Relaxed point defects in ZnMg2TeSe2 (Imm2)

Each is one defect in a periodic cell, named by the atoms that it adds and removes. Nearby atoms may have rearranged, and its site needn't be the most stable one. Unless it was free, the lattice is the bulk crystal's, which may come from another functional.

One Se vacancy (Mg16Se15Te8Zn8, charge +2), relaxed in r2SCAN+rVV10:
47
Lattice="8.496 0 -6.0161 -8.496 0 -6.0161 0 12.6351 0" pbc="T T T"
Mg -0.039 8.578 -11.824
Se -2.144 8.409 -10.409
Se 2.121 8.451 -10.434
Se -2.176 4.243 -10.344
Zn -2.16 6.379 -9.098
Mg -2.121 2.106 -8.916
Mg 2.122 10.512 -8.896
Mg -2.134 10.405 -8.799
Zn 2.124 6.867 -8.673
Mg 2.119 1.695 -8.42
Se -4.237 2.01 -7.451
Te -0.054 6.285 -7.512
Te 4.301 6.291 -7.507
Te -4.268 6.371 -7.51
Se -4.276 10.556 -7.407
Se 0.022 10.562 -7.426
Se 4.221 10.561 -7.424
Se -0.089 2.071 -7.339
Se 4.327 2.076 -7.343
Mg -3.728 4.091 -6.189
Mg 7.97 4.092 -6.19
Zn -4.217 12.597 -6.075
Zn -0.021 12.583 -6.034
Zn 4.281 12.587 -6.04
Mg 0.05 4.097 -5.771
Mg 4.19 4.102 -5.774
Mg -4.214 8.572 -5.808
Mg 0.001 8.554 -5.831
Mg 4.24 8.554 -5.829
Te -6.374 0.104 -4.576
Te 2.131 -0.001 -4.547
Te -2.14 12.557 -4.529
Te 6.388 12.558 -4.524
Se -2.109 8.402 -4.39
Se 2.12 8.381 -4.41
Se -2.079 4.246 -4.326
Se 2.121 4.248 -4.333
Zn 2.134 6.34 -3.078
Zn -2.082 6.378 -3.068
Mg -2.136 2.106 -2.901
Mg 2.12 10.422 -2.856
Mg 2.12 2.181 -2.842
Mg -2.123 10.402 -2.785
Te 0.036 6.372 -1.494
Se -0.02 2.01 -1.436
Se 0.019 10.56 -1.393
Zn -0.037 12.599 -0.058

One Se vacancy (Mg16Se15Te8Zn8, charge -2), relaxed in r2SCAN+rVV10:
47
Lattice="8.496 0 -6.0161 -8.496 0 -6.0161 0 12.6351 0" pbc="T T T"
Mg 0.059 8.53 -11.861
Te -2.095 0.003 -10.513
Te 2.131 0.162 -10.508
Se -1.902 4.256 -10.48
Se -2.118 8.407 -10.438
Se 2.118 8.373 -10.418
Zn -2.088 6.292 -9.088
Mg 2.121 10.429 -8.959
Mg -2.112 2.274 -8.859
Mg -2.116 10.415 -8.843
Mg 2.119 2.422 -8.734
Zn 2.11 4.969 -8.676
Te -4.231 6.318 -7.57
Te 4.224 6.345 -7.545
Te 0.013 6.359 -7.53
Se 4.303 2.041 -7.352
Se -4.234 2.134 -7.422
Se -4.248 10.601 -7.4
Se 0.023 10.576 -7.421
Se 4.215 10.57 -7.415
Se -0.059 2.039 -7.343
Zn -4.251 0.074 -6.09
Zn -0.02 12.614 -6.043
Zn 4.282 12.617 -6.047
Mg -0.11 4.158 -5.851
Mg 4.36 4.154 -5.851
Mg -0.009 8.535 -5.851
Mg 4.245 8.515 -5.859
Mg -4.317 8.523 -5.843
Mg -7.9 4.163 -5.718
Mg -4.828 4.165 -5.737
Te -2.143 0 -4.496
Te 2.13 0.034 -4.509
Se -2.343 4.254 -4.475
Se 2.122 4.268 -4.455
Se -2.141 8.407 -4.42
Se 2.118 8.425 -4.4
Zn -2.163 6.288 -3.072
Zn 2.115 6.324 -3.048
Mg -2.135 2.274 -2.847
Mg 2.118 2.28 -2.807
Mg -2.144 10.413 -2.821
Mg 2.124 10.457 -2.831
Te -0.026 6.313 -1.546
Se -0.021 2.136 -1.398
Se -0.005 10.604 -1.388
Zn 0.019 0.074 -0.073

One Se vacancy (Mg16Se15Te8Zn8, charge -1, atomic moments summing to 0.3 μB), relaxed in r2SCAN+rVV10:
47
Lattice="8.496 0 -6.0161 -8.496 0 -6.0161 0 12.6351 0" pbc="T T T"
Mg 0.048 8.544 -11.823
Mg 0.393 4.209 -11.739
Te -2.132 0.015 -10.505
Te 2.12 0.162 -10.471
Se -1.96 4.252 -10.446
Se 2.12 8.292 -10.382
Se -2.147 8.382 -10.431
Zn 2.131 5.189 -9.15
Zn -2.086 6.295 -9.058
Mg 2.121 10.398 -8.934
Mg -2.141 2.264 -8.818
Mg 2.126 2.454 -8.752
Mg -2.146 10.413 -8.845
Te 0.08 6.272 -7.598
Te 4.174 6.281 -7.601
Te -4.237 6.332 -7.532
Se -0.031 2.069 -7.364
Se 4.279 2.067 -7.362
Se -4.271 2.16 -7.354
Se -4.259 10.611 -7.37
Se 0.006 10.559 -7.429
Se 4.239 10.552 -7.431
Zn -0.002 12.616 -6.062
Zn 4.259 12.608 -6.068
Zn -4.263 0.07 -6.039
Mg 0.019 8.484 -5.894
Mg 4.228 8.483 -5.891
Mg -0.092 4.141 -5.826
Mg 4.339 4.148 -5.83
Mg -4.305 8.54 -5.81
Mg -4.654 4.21 -5.715
Te -2.115 0.015 -4.492
Te 2.13 0.014 -4.511
Se -2.297 4.25 -4.441
Se 2.123 4.264 -4.426
Se -2.106 8.384 -4.425
Se 2.122 8.411 -4.403
Zn -2.162 6.297 -3.055
Zn 2.123 6.331 -3.05
Mg 2.123 2.249 -2.818
Mg -2.114 2.263 -2.809
Mg -2.107 10.411 -2.834
Mg 2.121 10.442 -2.817
Te -0.016 6.338 -1.524
Se 0.003 10.611 -1.356
Se 0.014 2.158 -1.346
Zn 0.008 0.071 -0.03

One Te vacancy (Mg16Se16Te7Zn8, charge +2), relaxed in r2SCAN+rVV10:
47
Lattice="8.496 0 -6.0161 -8.496 0 -6.0161 0 12.6351 0" pbc="T T T"
Mg -0.031 4.141 -11.851
Mg -0.029 8.494 -11.85
Te -2.106 0.001 -10.469
Se 2.122 4.221 -10.455
Se 2.123 8.413 -10.452
Se -2.119 4.278 -10.411
Se -2.117 8.354 -10.411
Zn 2.133 6.316 -9.123
Zn -2.121 6.316 -9.038
Mg -2.118 2.287 -8.861
Mg -2.118 10.347 -8.862
Mg 2.122 2.679 -8.487
Mg 2.124 9.955 -8.484
Te -4.259 6.317 -7.539
Te 0.029 6.316 -7.548
Te 4.226 6.317 -7.538
Se -4.254 2.094 -7.406
Se -0.036 2.058 -7.369
Se 4.28 2.061 -7.369
Se -4.253 10.542 -7.405
Se -0.035 10.575 -7.369
Se 4.283 10.573 -7.366
Zn -3.778 0.001 -6.401
Zn 0.025 -0.001 -6.009
Zn 4.241 0 -6.008
Mg -4.221 4.144 -5.834
Mg -0.023 4.135 -5.805
Mg 4.265 4.137 -5.804
Mg -4.221 8.492 -5.834
Mg -0.022 8.497 -5.807
Mg 4.268 8.495 -5.804
Te -2.136 -0.001 -4.461
Te 2.134 0 -4.496
Se 2.121 4.242 -4.407
Se -2.133 4.281 -4.394
Se -2.132 8.353 -4.394
Se 2.122 8.391 -4.41
Zn 2.133 6.318 -3.081
Zn -2.125 6.317 -3.019
Mg 2.122 2.216 -2.859
Mg 2.125 10.417 -2.86
Mg -2.136 2.287 -2.848
Mg -2.133 10.347 -2.847
Te 0.019 6.317 -1.529
Se 0.001 2.093 -1.393
Se 0.004 10.542 -1.391
Zn -0.472 0.001 -0.38

One Te vacancy (Mg16Se16Te7Zn8, charge -2), relaxed in r2SCAN+rVV10:
47
Lattice="8.496 0 -6.0161 -8.496 0 -6.0161 0 12.6351 0" pbc="T T T"
Mg 0.031 4.062 -11.809
Mg 0.032 8.583 -11.802
Te -1.801 0.002 -10.592
Se -2.128 4.238 -10.372
Se -2.128 8.397 -10.37
Se 2.125 4.048 -10.302
Se 2.124 8.578 -10.294
Zn 2.129 6.308 -9.136
Zn -2.141 6.317 -9.033
Mg 2.145 1.521 -8.93
Mg 2.143 11.089 -8.915
Mg -2.1 2.128 -8.828
Mg -2.109 10.509 -8.826
Te -4.259 6.325 -7.452
Te 0.016 6.314 -7.532
Te 4.251 6.313 -7.538
Se 0.011 2.04 -7.367
Se -4.255 2.09 -7.422
Se 4.253 2.054 -7.363
Se -4.262 10.553 -7.416
Se 0.001 10.585 -7.361
Se 4.26 10.569 -7.356
Zn -7.615 0.007 -6.255
Zn -5.192 0.01 -6.169
Zn -0.184 12.632 -5.976
Zn 4.427 12.632 -5.984
Mg 0.002 4.082 -5.851
Mg -0.001 8.542 -5.851
Mg -4.284 4.059 -5.801
Mg 4.263 4.092 -5.843
Mg 4.263 8.53 -5.842
Mg -4.289 8.584 -5.796
Te -2.458 0.004 -4.583
Te 2.125 -0.001 -4.532
Se -2.115 4.241 -4.382
Se 2.129 4.27 -4.401
Se -2.118 8.397 -4.38
Se 2.127 8.362 -4.402
Zn -2.097 6.319 -3.043
Zn 2.133 6.316 -3.018
Mg -2.155 2.14 -2.834
Mg 2.125 2.213 -2.831
Mg 2.125 10.418 -2.832
Mg -2.15 10.499 -2.832
Se -0.012 2.118 -1.429
Te 0.015 6.326 -1.447
Se -0.006 10.528 -1.421

One Mg vacancy (Mg15Se16Te8Zn8, charge -2), relaxed in r2SCAN+rVV10:
47
Lattice="8.496 0 -6.0161 -8.496 0 -6.0161 0 12.6351 0" pbc="T T T"
Mg 0 8.393 -11.905
Te -2.112 0.009 -10.527
Te 2.119 0.006 -10.525
Se -2.054 4.26 -10.47
Se 2.049 4.259 -10.477
Se -2.116 8.38 -10.395
Se 2.116 8.381 -10.395
Zn -2.149 6.217 -9.1
Zn 2.172 6.214 -9.108
Mg -2.128 2.31 -8.899
Mg 2.125 2.311 -8.901
Mg -2.124 10.429 -8.858
Mg 2.121 10.428 -8.856
Te -4.258 6.325 -7.517
Te 0.013 6.323 -7.538
Te 4.269 6.324 -7.517
Se -4.238 2.095 -7.405
Se -0.001 2.079 -7.409
Se 4.235 2.096 -7.405
Se -4.251 10.569 -7.395
Se -0.002 10.579 -7.385
Se 4.248 10.57 -7.395
Zn -4.258 0.036 -6.063
Zn 4.264 0.036 -6.063
Zn 0.006 0.034 -6.04
Mg -4.31 4.125 -5.769
Mg -0.002 4.121 -5.832
Mg 4.31 4.125 -5.768
Mg -4.264 8.511 -5.827
Mg -0.001 8.509 -5.84
Mg 4.263 8.511 -5.828
Te -2.132 0.024 -4.499
Te 2.139 0.022 -4.497
Se -2.125 4.256 -4.393
Se 2.123 4.251 -4.395
Se -2.124 8.392 -4.39
Se 2.124 8.394 -4.392
Zn -2.016 6.319 -2.981
Zn 2.035 6.317 -2.989
Mg 2.053 2.248 -2.756
Mg -2.054 2.25 -2.755
Mg -2.111 10.428 -2.827
Mg 2.108 10.427 -2.826
Te 0.011 6.129 -1.415
Se -0.002 10.523 -1.362
Se 0 2.12 -1.32
Zn 0.005 0.058 -0.12

One Mg vacancy (Mg15Se16Te8Zn8, charge -1, atomic moments summing to 0.6 μB), relaxed in r2SCAN+rVV10:
47
Lattice="8.496 0 -6.0161 -8.496 0 -6.0161 0 12.6351 0" pbc="T T T"
Mg -0.023 8.438 -11.836
Se -2.061 4.296 -10.48
Se 2.02 4.262 -10.499
Se -2.154 8.398 -10.38
Se 2.114 8.387 -10.39
Zn 2.163 6.218 -9.145
Zn -2.125 6.257 -9.123
Mg -2.092 2.298 -8.905
Mg 2.124 2.307 -8.912
Mg 2.12 10.447 -8.856
Mg -2.124 10.456 -8.844
Te -4.255 6.306 -7.496
Te 0.005 6.329 -7.529
Te 4.253 6.328 -7.519
Se -4.208 2.096 -7.412
Se 0.012 2.079 -7.41
Se 4.234 2.087 -7.421
Se -4.248 10.565 -7.388
Se 0.002 10.584 -7.386
Se 4.234 10.567 -7.383
Zn -4.243 0.034 -6.067
Zn 4.256 0.035 -6.064
Zn 0.013 0.032 -6.04
Mg -0.01 4.108 -5.838
Mg 4.309 4.111 -5.819
Mg -4.259 8.527 -5.813
Mg -0.01 8.531 -5.834
Mg 4.223 8.518 -5.816
Mg -4.305 4.088 -5.75
Te -6.373 0.016 -4.528
Te -2.122 0.015 -4.501
Te 2.139 0.005 -4.491
Te 6.384 0.019 -4.52
Se 2.136 4.213 -4.413
Se -2.118 4.26 -4.377
Se -2.123 8.394 -4.37
Se 2.089 8.36 -4.347
Zn 2.12 6.241 -3.049
Zn -2.037 6.326 -3
Mg -2.064 2.23 -2.77
Mg 2.083 2.218 -2.753
Mg -2.126 10.44 -2.808
Mg 2.107 10.427 -2.804
Te 0.025 6.146 -1.409
Se 0.002 2.135 -1.344
Se -0.011 10.518 -1.349
Zn 0.003 0.07 -0.108

One Zn vacancy (Mg16Se16Te8Zn7, charge -2), loosely relaxed in r2SCAN+rVV10:
47
Lattice="8.496 0 -6.0161 -8.496 0 -6.0161 0 12.6351 0" pbc="T T T"
Mg -0.001 4.026 -11.888
Mg 0.001 8.608 -11.889
Te 2.003 0.001 -10.6
Te -1.992 12.633 -10.596
Se -2.117 4.235 -10.38
Se 2.115 4.236 -10.381
Se -2.115 8.398 -10.382
Se 2.116 8.399 -10.381
Zn -2.118 6.317 -9.065
Zn 2.126 6.318 -9.066
Mg -2.152 2.094 -8.878
Mg 2.154 2.094 -8.88
Mg -2.152 10.538 -8.878
Mg 2.155 10.541 -8.88
Te -4.255 6.318 -7.507
Te 0.005 6.317 -7.496
Te 4.262 6.317 -7.509
Se -4.257 2.063 -7.392
Se 0.001 2.067 -7.41
Se 4.257 2.06 -7.393
Se -4.256 10.569 -7.392
Se 0.002 10.566 -7.41
Se 4.259 10.572 -7.392
Zn -4.331 -0.001 -5.961
Zn 4.342 -0.001 -5.957
Zn 0.002 12.634 -6.047
Mg -4.271 4.082 -5.83
Mg 0 4.076 -5.83
Mg 4.269 4.079 -5.831
Mg -4.27 8.553 -5.829
Mg 0.001 8.557 -5.831
Mg 4.272 8.552 -5.832
Te -2.128 0 -4.51
Te 2.136 12.633 -4.512
Se -2.135 4.244 -4.395
Se 2.134 4.243 -4.394
Se -2.134 8.39 -4.396
Se 2.136 8.388 -4.398
Zn -2.099 6.317 -3.048
Zn 2.107 6.317 -3.048
Mg -2.055 2.204 -2.775
Mg 2.057 2.201 -2.775
Mg -2.054 10.428 -2.775
Mg 2.059 10.427 -2.777
Te 0.004 6.317 -1.474
Se 0.001 2.057 -1.375
Se 0.003 10.576 -1.375

One Zn vacancy (Mg16Se16Te8Zn7, charge -1, atomic moments summing to 0.6 μB), relaxed in r2SCAN+rVV10:
47
Lattice="8.496 0 -6.0161 -8.496 0 -6.0161 0 12.6351 0" pbc="T T T"
Mg 0.001 4.039 -11.905
Mg 0.001 8.594 -11.905
Te 1.968 0.002 -10.558
Te -1.984 12.633 -10.545
Se -2.113 4.242 -10.397
Se 2.115 4.24 -10.397
Se -2.113 8.391 -10.398
Se 2.115 8.396 -10.398
Zn -2.115 6.317 -9.066
Zn 2.135 6.318 -9.075
Mg 2.129 10.467 -8.851
Mg -2.122 2.181 -8.842
Mg 2.128 2.169 -8.849
Mg -2.122 10.451 -8.842
Te -4.249 6.317 -7.516
Te 0.014 6.316 -7.513
Te 4.26 6.317 -7.514
Se -4.265 2.066 -7.407
Se 0.003 2.073 -7.378
Se 4.266 2.071 -7.408
Se -4.265 10.568 -7.406
Se 0.004 10.559 -7.378
Se 4.266 10.561 -7.408
Zn -4.348 0 -6.052
Zn 4.356 12.633 -6.069
Zn 0.005 12.633 -6.042
Mg -4.261 4.095 -5.828
Mg 0.001 4.109 -5.817
Mg 4.261 4.095 -5.826
Mg -4.261 8.539 -5.828
Mg 0.002 8.524 -5.818
Mg 4.261 8.537 -5.827
Te -2.168 -0.001 -4.514
Te 2.182 12.634 -4.512
Se -2.132 4.246 -4.391
Se 2.132 4.244 -4.389
Se -2.132 8.387 -4.393
Se 2.133 8.389 -4.39
Zn -2.102 6.317 -3.045
Zn 2.11 6.317 -3.046
Mg -2.036 2.222 -2.78
Mg 2.035 2.22 -2.776
Mg -2.036 10.41 -2.781
Mg 2.035 10.412 -2.776
Te 0.003 6.317 -1.485
Se -0.003 2.018 -1.339
Se -0.004 10.615 -1.34

One interstitial Se atom (Mg16Se17Te8Zn8, charge -2), loosely relaxed in r2SCAN+rVV10:
49
Lattice="8.496 0 -6.0161 -8.496 0 -6.0161 0 12.6351 0" pbc="T T T"
Mg 0 4.082 -11.862
Mg -0.001 8.552 -11.864
Se -2.102 4.188 -10.397
Se 2.101 4.184 -10.395
Se -2.102 8.449 -10.4
Se 2.101 8.453 -10.397
Zn -2.123 6.319 -9.096
Zn 2.132 6.319 -9.1
Mg -1.787 2.032 -8.829
Mg 1.791 2.034 -8.826
Mg -1.79 10.607 -8.833
Mg 1.793 10.606 -8.83
Se 0.025 0.006 -8.685
Se -4.091 2.124 -7.588
Se 4.092 2.114 -7.572
Te 0.003 6.321 -7.556
Se -4.092 10.514 -7.586
Se 4.094 10.524 -7.571
Te -4.141 6.318 -7.37
Te 4.142 6.318 -7.369
Se -0.01 2.579 -6.996
Se -0.01 10.066 -7.001
Zn -4.069 0.002 -6.362
Zn 4.105 0.001 -6.33
Zn 0 0.006 -6.249
Mg -4.242 3.997 -5.817
Mg 4.238 3.998 -5.813
Mg -4.242 8.639 -5.817
Mg 4.238 8.638 -5.814
Mg -0.007 4.466 -5.513
Mg -0.006 8.178 -5.517
Te -6.139 0.001 -4.897
Te 6.177 0.002 -4.88
Te -2.088 0.003 -4.606
Te 2.099 0.002 -4.61
Se -2.22 4.317 -4.245
Se 2.21 4.313 -4.249
Se -2.219 8.322 -4.247
Se 2.209 8.324 -4.249
Mg -2.179 2.159 -2.866
Mg 2.172 2.156 -2.867
Zn 2.258 6.318 -2.852
Mg -2.178 10.481 -2.866
Mg 2.172 10.481 -2.867
Zn -2.259 6.319 -2.849
Se -0.003 2.098 -1.478
Te 0 6.317 -1.471
Se -0.002 10.538 -1.477
Zn 0.016 0 -0.11

One interstitial Se atom (Mg16Se17Te8Zn8, charge -1, atomic moments summing to 0.6 μB), loosely relaxed in r2SCAN+rVV10:
49
Lattice="8.496 0 -6.0161 -8.496 0 -6.0161 0 12.6351 0" pbc="T T T"
Mg -0.002 4.086 -11.866
Mg 0.002 8.541 -11.845
Se 2.102 4.146 -10.407
Se -2.117 4.17 -10.424
Zn -2.136 6.304 -9.167
Zn 2.138 6.291 -9.168
Mg -1.927 10.53 -8.934
Mg 1.951 10.523 -8.937
Mg -1.871 2.045 -8.833
Mg 1.844 1.99 -8.823
Se 0.045 12.371 -8.208
Te -0.001 6.285 -7.593
Se 0.004 9.488 -7.634
Se -4.103 2.118 -7.512
Se 4.09 2.111 -7.51
Se -4.11 10.569 -7.536
Se 4.125 10.578 -7.519
Te -4.135 6.312 -7.443
Te 4.135 6.317 -7.445
Se -0.017 2.699 -7.154
Zn -4.115 0.026 -6.257
Zn 4.148 0.033 -6.236
Zn 0.005 0.508 -5.959
Mg -4.181 8.596 -5.89
Mg 4.182 8.597 -5.884
Mg -4.245 4.052 -5.817
Mg 4.224 4.054 -5.826
Mg -0.013 4.484 -5.484
Mg -0.003 8.289 -5.523
Te -6.227 0.004 -4.804
Te 6.264 0.019 -4.78
Te -2.116 0.023 -4.531
Te 2.132 0.024 -4.533
Se -6.312 8.383 -4.489
Se 6.317 8.394 -4.488
Se -2.216 4.323 -4.25
Se 2.197 4.321 -4.257
Se -2.187 8.381 -4.27
Se 2.183 8.38 -4.272
Zn -2.224 6.353 -2.877
Zn 2.228 6.351 -2.88
Mg -2.202 2.197 -2.813
Mg 2.188 2.198 -2.815
Mg -2.161 10.484 -2.811
Mg 2.162 10.485 -2.812
Se -0.006 2.095 -1.467
Te 0.002 6.323 -1.479
Se 0 10.552 -1.432
Zn 0.017 0.017 -0.119

One interstitial Te atom (Mg16Se16Te9Zn8, charge -2), loosely relaxed in r2SCAN+rVV10:
49
Lattice="8.496 0 -6.0161 -8.496 0 -6.0161 0 12.6351 0" pbc="T T T"
Se 1.584 8.645 -10.882
Se 1.872 4.267 -10.586
Te 2.071 0.008 -10.486
Te -2.162 12.628 -10.402
Se -2.217 8.334 -10.35
Se -2.08 4.034 -9.803
Zn 1.832 6.51 -9.621
Mg 2.033 2.301 -8.884
Zn -2.083 6.308 -8.895
Te 4.027 7.677 -8.921
Mg 2.296 10.251 -8.944
Mg -2.112 10.359 -8.783
Mg -2.106 1.976 -8.438
Te 0.185 6.36 -7.564
Se 0.134 10.687 -7.524
Te -4.219 6.47 -7.408
Se 4.078 1.965 -7.334
Se -4.411 2.094 -7.339
Se -4.242 10.588 -7.319
Se 4.328 10.628 -7.285
Se 0.104 2.034 -7.224
Te 5.396 5.413 -6.835
Mg 8.025 8.638 -6.183
Mg 4.422 8.121 -6.132
Zn -4.33 0.038 -6.009
Zn 8.419 0.039 -6.006
Mg 0.336 8.655 -6.021
Zn 4.202 12.594 -5.957
Mg -4.388 4.202 -5.853
Mg 7.95 4.38 -5.898
Zn 0.041 12.572 -5.931
Mg 0.029 4.173 -5.833
Mg -4.323 8.622 -5.598
Mg 4.315 3.587 -5.301
Se -1.767 8.669 -4.722
Te -2.181 0.224 -4.507
Se -2.181 4.346 -4.532
Se 2.397 8.432 -4.55
Se 2.079 4.231 -4.266
Te 2.112 12.626 -4.342
Zn -2.057 6.528 -3.317
Zn 2.32 6.447 -3.125
Mg -2.218 10.536 -2.994
Mg 2.154 10.331 -2.778
Mg 1.908 2.234 -2.682
Mg -2.31 2.522 -2.69
Te 0.128 6.482 -1.796
Se -0.106 10.752 -1.552
Se -0.202 2.169 -1.264

One interstitial Te atom (Mg16Se16Te9Zn8, charge -1, atomic moments summing to 0.6 μB), loosely relaxed in r2SCAN+rVV10:
49
Lattice="8.496 0 -6.0161 -8.496 0 -6.0161 0 12.6351 0" pbc="T T T"
Se 1.728 8.599 -10.724
Se 1.879 4.234 -10.602
Te 2.069 0.049 -10.527
Te -2.185 12.618 -10.474
Se -2.169 8.428 -10.307
Se -2.099 4.06 -9.951
Zn 1.821 6.394 -9.509
Zn -2.106 6.333 -8.964
Mg 2.019 2.296 -8.893
Mg 2.185 10.396 -8.935
Te 4.111 7.334 -8.834
Mg -2.138 10.429 -8.745
Mg -2.123 1.992 -8.559
Te 0.114 6.341 -7.543
Se 0.09 10.718 -7.485
Se 4.106 2.022 -7.388
Se -4.374 2.091 -7.357
Te -4.219 6.42 -7.437
Se 4.287 10.599 -7.396
Se 0.055 2.058 -7.279
Se -4.264 10.556 -7.297
Te 5.28 5.649 -6.585
Mg 8.152 8.672 -6.061
Zn 4.202 12.602 -6.057
Zn -4.321 0.025 -6.041
Zn 8.418 0.058 -6.023
Mg 4.394 8.306 -6.032
Mg 0.301 8.656 -6.03
Mg 8.06 4.346 -5.927
Zn 0.038 12.633 -5.944
Mg -0.02 4.147 -5.825
Mg -4.364 4.179 -5.842
Mg -4.276 8.541 -5.603
Mg 4.193 3.593 -5.353
Se -1.796 8.667 -4.698
Te -2.178 0.167 -4.534
Se -2.184 4.317 -4.462
Se 2.332 8.438 -4.516
Te 2.136 0.017 -4.402
Se 2.011 4.226 -4.253
Zn -1.922 6.527 -3.378
Zn 2.295 6.428 -3.117
Mg -2.151 10.534 -2.968
Mg -2.266 2.367 -2.783
Mg 2.166 10.375 -2.8
Mg 1.936 2.217 -2.686
Te 0.116 6.496 -1.726
Se -0.062 10.734 -1.511
Se -0.2 2.165 -1.301

Se in place of one Mg atom (Mg15Se17Te8Zn8, charge -2), loosely relaxed in r2SCAN+rVV10:
48
Lattice="8.496 0 -6.0161 -8.496 0 -6.0161 0 12.6351 0" pbc="T T T"
Mg 0.096 8.337 -11.948
Se 2.12 4.292 -10.523
Se 2.129 8.401 -10.352
Se -2.022 8.459 -10.437
Se -2.805 4.627 -9.746
Mg -2.062 2.252 -9.116
Zn 2.295 6.218 -9.127
Mg 2.048 2.302 -9.005
Mg 2.104 10.457 -8.851
Zn -2.031 6.675 -8.794
Mg -2.112 10.436 -8.834
Se 4.132 1.983 -7.528
Se -4.184 2.072 -7.458
Se -0.041 2.1 -7.487
Te 4.377 6.279 -7.522
Te 0.166 6.367 -7.476
Te -4.278 6.48 -7.39
Se 4.256 10.511 -7.441
Se -4.235 10.596 -7.391
Se 0 10.601 -7.375
Zn -4.269 0.069 -6.082
Zn -0.027 0.08 -6.076
Zn 4.211 12.607 -6.124
Mg 4.443 3.98 -5.911
Mg -0.004 4.096 -5.852
Mg 4.332 8.474 -5.852
Mg -4.246 4.124 -5.84
Mg 0.082 8.562 -5.802
Mg -4.248 8.633 -5.729
Se 7.037 3.473 -5.447
Te 6.334 12.519 -4.58
Te -6.421 12.624 -4.563
Te -2.145 0.038 -4.521
Te 2.116 0.025 -4.538
Se 2.163 4.24 -4.505
Se -2.105 4.248 -4.406
Se -2.062 8.407 -4.397
Se 2.224 8.42 -4.406
Zn 2.146 6.308 -3.078
Zn -1.945 6.318 -3.016
Mg -2.09 10.446 -2.855
Mg -2.117 2.253 -2.76
Mg 2.147 2.283 -2.831
Mg 2.154 10.448 -2.847
Se 0.031 1.934 -1.482
Te 0.123 6.122 -1.514
Se 0.029 10.443 -1.417
Zn -0.032 12.569 -0.15

Se in place of one Mg atom (Mg15Se17Te8Zn8, charge -4), loosely relaxed in r2SCAN+rVV10:
48
Lattice="8.496 0 -6.0161 -8.496 0 -6.0161 0 12.6351 0" pbc="T T T"
Mg -0.07 8.29 -11.824
Te 2.022 0.074 -10.428
Se 2.093 4.314 -10.367
Se -2.217 8.372 -10.317
Se 2.002 8.404 -10.24
Mg -1.477 2.468 -9.659
Se -3.11 4.315 -9.601
Zn 2.199 6.235 -8.973
Mg 2.224 2.345 -8.814
Zn -2.308 6.419 -8.818
Mg -2.314 10.418 -8.776
Mg 1.984 10.499 -8.797
Se 4.428 2.049 -7.612
Se -0.002 2.154 -7.518
Te -0.028 6.363 -7.473
Se 4.24 10.429 -7.542
Te 4.325 6.297 -7.417
Se -0.149 10.578 -7.38
Se -4.457 10.689 -7.369
Se -4.139 2.082 -7.275
Te -4.444 6.52 -7.267
Zn 4.395 12.594 -6.385
Zn -0.058 0.094 -6.117
Se 7.635 3.051 -6.103
Zn -4.326 0.112 -5.96
Zn 8.386 0.591 -5.953
Mg 5.175 3.956 -6.032
Mg -0.083 4.119 -5.807
Mg 4.173 8.535 -5.773
Mg -0.003 8.556 -5.781
Mg -4.285 4.107 -5.736
Mg -4.442 8.73 -5.714
Te 2.297 0.089 -4.947
Te -2.132 0.002 -4.489
Se 2.06 4.377 -4.512
Se -2.194 8.397 -4.457
Te 6.261 12.53 -4.504
Se -2.116 4.177 -4.269
Se 2.074 8.632 -4.295
Zn 2.047 6.398 -3.08
Mg 2.525 2.346 -3.013
Zn -2.06 6.349 -3.03
Mg -2.035 10.37 -2.832
Mg 1.8 10.964 -2.75
Mg -1.595 2.181 -2.506
Se 0.638 0.814 -2.196
Te 0.007 6.196 -1.511
Se -0.141 10.337 -1.196

Se in place of one Mg atom (Mg15Se17Te8Zn8, charge -1, atomic moments summing to 0.6 μB), relaxed in r2SCAN+rVV10:
48
Lattice="8.496 0 -6.0161 -8.496 0 -6.0161 0 12.6351 0" pbc="T T T"
Mg 0.04 8.377 -11.844
Te 2.086 0.005 -10.546
Se 2.069 4.312 -10.483
Se 2.137 8.415 -10.365
Se -2.093 8.474 -10.391
Se -2.479 4.432 -10.076
Zn 2.221 6.255 -9.108
Mg 2.038 2.319 -8.968
Zn -2.091 6.545 -8.893
Mg -2.105 10.537 -8.864
Mg -2.128 2.247 -8.799
Mg 2.116 10.461 -8.829
Se 4.114 1.998 -7.482
Te 4.323 6.339 -7.528
Te 0.087 6.358 -7.492
Se -0.005 2.093 -7.396
Te -4.265 6.374 -7.446
Se 4.258 10.529 -7.398
Se -4.227 10.591 -7.403
Se -0.004 10.611 -7.379
Se -4.229 2.085 -7.341
Zn 4.227 12.613 -6.092
Zn -4.256 0.004 -6.022
Zn -0.009 0.045 -6.02
Se 7.386 3.552 -6.045
Mg 4.392 4.046 -5.971
Mg -0.004 4.121 -5.817
Mg 4.264 8.5 -5.81
Mg -4.251 8.579 -5.793
Mg 0.033 8.562 -5.821
Mg -4.281 4.138 -5.745
Te 6.383 0.094 -4.575
Te -2.143 0.047 -4.488
Se 2.184 4.255 -4.499
Te 2.149 12.614 -4.51
Se -2.109 4.271 -4.372
Se -2.095 8.415 -4.398
Se 2.142 8.38 -4.361
Zn 2.16 6.255 -3.065
Zn -2.021 6.349 -3.029
Mg 2.264 2.268 -2.903
Mg -2.109 10.446 -2.836
Mg 2.13 10.419 -2.803
Mg -2.164 2.294 -2.724
Se 0.094 1.787 -1.698
Te 0.055 6.141 -1.475
Se 0.002 10.433 -1.37
Zn 0.023 12.568 -0.122
